Relaxed surfaces of In8SbP7 (P3m1)

Miller indices refer to the conventional cell with roughly a = 8.4 Å, c = 6.9 Å. A slab's termination, or an adsorbate's site, needn't be the most stable one. Unless it was free, the lattice is the bulk crystal's, which may come from another functional.

A (10-10) slab (16 In, 14 P and 2 Sb atoms), relaxed in r2SCAN+rVV10 with the first 16 atoms held:
32
Lattice="6.915 0 0 0 8.4145 0 0 0 26.5048" pbc="T T F"
In 3.498 2.224 10.744
In 3.498 6.19 10.744
P 6.047 2.15 10.787
P 6.047 6.265 10.787
Sb 2.538 0 12.028
In 6.678 0 12.028
In 0.034 4.207 12.033
P 2.601 4.207 12.048
P 6.047 0 14.51
In 3.506 4.207 14.457
P 6.081 4.207 14.457
In 3.498 0 14.596
In 0.034 2.108 15.669
P 2.601 2.12 15.662
In 0.034 6.306 15.669
P 2.601 6.294 15.662
P 6.237 4.207 7.002
P 6.203 0 7.051
In 3.876 4.207 7.645
In 3.861 0 7.773
P 2.589 2.133 8.32
In 6.875 2.112 8.329
P 2.589 6.281 8.32
In 6.875 6.302 8.329
In 3.383 2.074 18.124
P 6.012 2.09 18.07
In 3.383 6.341 18.124
P 6.012 6.325 18.07
In 0.39 0 18.713
In 0.287 4.207 18.832
P 2.726 0 19.436
Sb 2.807 4.207 19.87

A (11-20) slab (24 In, 21 P and 3 Sb atoms), relaxed in r2SCAN+rVV10:
48
Lattice="6.915 0 0 0 14.5743 0 0 0 26.9955" pbc="T T F"
P 6.098 1.367 7.105
P 2.613 13.335 7.063
In 3.735 0.882 7.692
In 0.276 13.807 7.774
Sb 2.705 9.4 8.757
P 6.09 4.973 9.157
In 3.356 12.102 9.182
P 2.509 2.444 9.276
In 6.806 2.531 9.278
P 5.967 12.194 9.33
In 0.191 9.959 9.699
In 3.754 4.573 9.831
In 3.401 1.06 11.288
In 6.865 6.016 11.334
In 3.418 8.567 11.34
P 5.963 1.203 11.352
P 2.532 6.139 11.389
P 6.005 8.472 11.427
P 2.521 13.247 11.357
In 6.858 13.382 11.459
Sb 2.459 2.432 13.498
In 6.576 2.443 13.498
P 5.985 4.936 13.498
In 3.431 5.05 13.498
P 2.56 9.697 13.498
In 6.896 9.69 13.498
In 3.4 12.126 13.498
P 5.987 12.111 13.498
In 6.858 13.382 15.536
P 5.963 1.203 15.643
P 2.532 6.139 15.606
P 6.005 8.472 15.568
P 2.521 13.247 15.638
In 3.401 1.06 15.707
In 6.865 6.016 15.661
In 3.418 8.567 15.655
In 3.754 4.573 17.164
In 0.191 9.959 17.296
P 2.509 2.444 17.72
In 6.806 2.531 17.717
P 5.967 12.194 17.666
P 6.09 4.973 17.839
In 3.356 12.102 17.813
Sb 2.705 9.4 18.238
In 0.276 13.807 19.222
In 3.735 0.882 19.303
P 6.098 1.367 19.891
P 2.613 13.335 19.933

A (10-10) slab (16 In, 14 P and 2 Sb atoms), relaxed in r2SCAN+rVV10 with the first 16 atoms held:
32
Lattice="6.915 0 0 0 8.4145 0 0 0 26.5523" pbc="T T F"
In 3.506 0 10.883
P 6.081 0 10.883
P 6.047 4.207 10.936
In 3.498 4.207 11.023
In 0.034 2.099 12.095
P 2.601 2.087 12.088
In 0.034 6.315 12.095
P 2.601 6.328 12.088
P 6.047 2.15 14.5
In 3.498 2.224 14.457
In 3.498 6.19 14.457
P 6.047 6.265 14.5
Sb 2.538 0 15.741
In 6.678 0 15.741
In 0.034 4.207 15.747
P 2.601 4.207 15.761
P 6.243 2.065 7.043
P 6.243 6.35 7.043
In 3.895 1.965 7.673
In 3.895 6.449 7.673
In 6.88 0 8.413
Sb 2.497 4.207 8.357
In 6.598 4.207 8.408
P 2.582 0 8.489
P 6.001 0 18.239
In 3.399 4.207 18.24
P 6.035 4.207 18.164
In 3.389 0 18.432
In 0.396 2.104 18.832
In 0.396 6.31 18.832
P 2.712 2.158 19.634
P 2.712 6.256 19.634

A (21-30) slab (32 In, 28 P and 4 Sb atoms), relaxed in r2SCAN+rVV10 with the first 25 atoms held:
64
Lattice="6.915 0 0 0 22.2627 0 0 0 24.4838" pbc="T T F"
In 3.498 16.651 10.082
Sb 2.538 3.18 10.41
In 6.678 3.18 10.41
In 0.034 14.308 10.406
P 2.601 14.299 10.395
In 3.498 9.45 11.222
P 6.047 9.506 11.288
In 3.506 20.672 11.328
P 6.081 20.672 11.328
P 2.601 7.149 11.805
In 0.034 7.154 11.792
In 0.034 18.292 11.786
P 2.601 18.306 11.783
P 6.047 13.569 12.695
In 3.498 13.653 12.679
In 3.498 2.34 12.837
P 6.047 2.368 12.755
P 2.601 22.25 13.149
Sb 2.538 11.131 13.164
In 6.678 11.131 13.164
In 0.034 22.259 13.16
In 3.498 17.401 13.977
P 6.047 17.457 14.042
In 3.506 6.361 14.082
P 6.081 6.361 14.082
P 6.183 8.927 7.072
P 6.176 20.006 7.097
Sb 2.751 17.033 7.331
P 2.684 6.336 7.507
In 3.812 8.546 7.698
In 3.815 19.544 7.714
In 0.335 6.926 8.101
In 0.238 17.925 8.06
P 6.204 1.665 8.395
P 6.208 12.852 8.441
In 3.856 1.252 8.947
P 2.591 10.369 8.969
In 6.886 10.464 9.011
P 2.589 21.351 9.015
In 6.89 21.548 9.016
In 3.867 12.54 9.109
P 6.053 5.629 9.941
In 3.486 5.742 9.852
P 6.075 16.685 10.015
P 2.592 15.095 14.543
In 0.016 3.971 14.584
P 2.61 4 14.57
In 0.008 15.093 14.572
In 0.41 8.105 15.417
P 6.028 21.487 15.444
P 6.024 10.275 15.518
In 0.261 19.226 15.472
In 3.403 21.422 15.482
In 3.421 10.126 15.674
P 2.731 7.721 16.128
In 3.779 2.729 16.424
In 3.78 13.744 16.35
Sb 2.814 18.813 16.352
In 0.345 1.089 16.68
In 0.36 12.166 16.694
P 6.15 3.313 16.925
P 6.132 14.379 16.89
P 2.693 0.721 17.402
P 2.689 11.805 17.485

A (02-23) slab (48 In, 42 P and 6 Sb atoms), relaxed in r2SCAN+rVV10 with the first 32 atoms held:
96
Lattice="8.4145 0 0 -4.2073 25.8688 0 0 0 24.7" pbc="T T F"
In 0 25.69 11.147
In 4.207 25.804 11.066
In 4.207 5.623 11.23
In 2.224 12.693 11.178
In 6.19 12.693 11.178
P 0 17.239 11.318
P 2.058 4.237 11.361
P 6.357 4.237 11.361
P 4.207 17.212 11.375
In 0 5.772 11.456
In -2.108 18.7 11.46
In 2.108 18.7 11.46
Sb 4.207 23.12 11.628
P 2.087 10.211 11.686
P 6.328 10.211 11.686
P 0 23.17 11.671
In 4.207 9.79 13.014
In 0 9.677 13.094
In -1.983 22.548 13.126
In 1.983 22.548 13.126
In 0 15.478 13.178
P 0 1.225 13.266
P 4.207 1.198 13.323
P -2.15 14.092 13.309
P 2.15 14.092 13.309
In 2.108 2.686 13.408
In 6.306 2.686 13.408
In 4.207 15.627 13.404
Sb 4.207 7.107 13.576
P 0 7.157 13.619
P -2.12 20.067 13.634
P 2.12 20.067 13.634
P 4.217 23.31 7.214
Sb 4.113 3.149 7.268
P 6.239 10.142 7.283
P 2.195 10.164 7.267
P -0.015 23.242 7.361
In 4.942 5.754 7.549
P -0.017 3.256 7.614
P 2.165 16.25 7.571
P -2.165 16.252 7.574
In -0.67 5.642 7.748
In -1.412 18.604 7.656
In 1.41 18.601 7.653
In 0.004 11.25 7.835
In 4.223 11.462 8.069
In -2.111 24.449 8.097
In 2.104 24.415 8.059
In 0.001 15.993 8.96
In 6.321 2.884 9.054
In 2.002 3.009 9.083
In 4.206 15.984 9.065
In 4.206 21.693 9.192
P 4.222 7.367 9.384
P -2.088 20.292 9.437
P 2.088 20.288 9.433
P 0.031 7.383 9.484
In 2.131 8.844 9.456
In 6.324 8.84 9.498
In 0.002 21.799 9.478
Sb 0 13.324 9.67
P 4.208 13.366 9.745
P 6.283 0.415 9.779
P 2.13 0.467 9.784
In 0 19.673 15.055
In 4.207 19.669 15.078
In 6.431 6.587 15.168
In 1.98 6.711 15.152
P 4.209 11.012 15.188
P -2.082 23.977 15.19
P 0 11.211 15.279
P 2.086 24.126 15.259
In -4.134 25.493 15.3
In 2.213 12.56 15.403
In 6.203 12.561 15.4
In -0.077 25.52 15.401
P 2.027 4.173 15.524
P 4.206 17.113 15.519
P 6.31 3.979 15.687
Sb 0 16.889 15.7
In 4.064 3.049 16.481
In 0.061 2.978 16.575
In -2.359 15.818 16.601
In 2.357 15.817 16.602
In 4.215 8.989 16.709
In -0.008 9.17 16.773
In -2.105 22.034 16.778
In 2.104 22.104 16.756
P 6.36 7.849 17.406
P 2.057 7.884 17.423
P 0.02 20.823 17.354
P 4.187 20.814 17.367
P 3.548 0.889 17.606
P 3.09 13.679 17.623
P 5.325 13.678 17.621
Sb 0.982 0.712 17.862
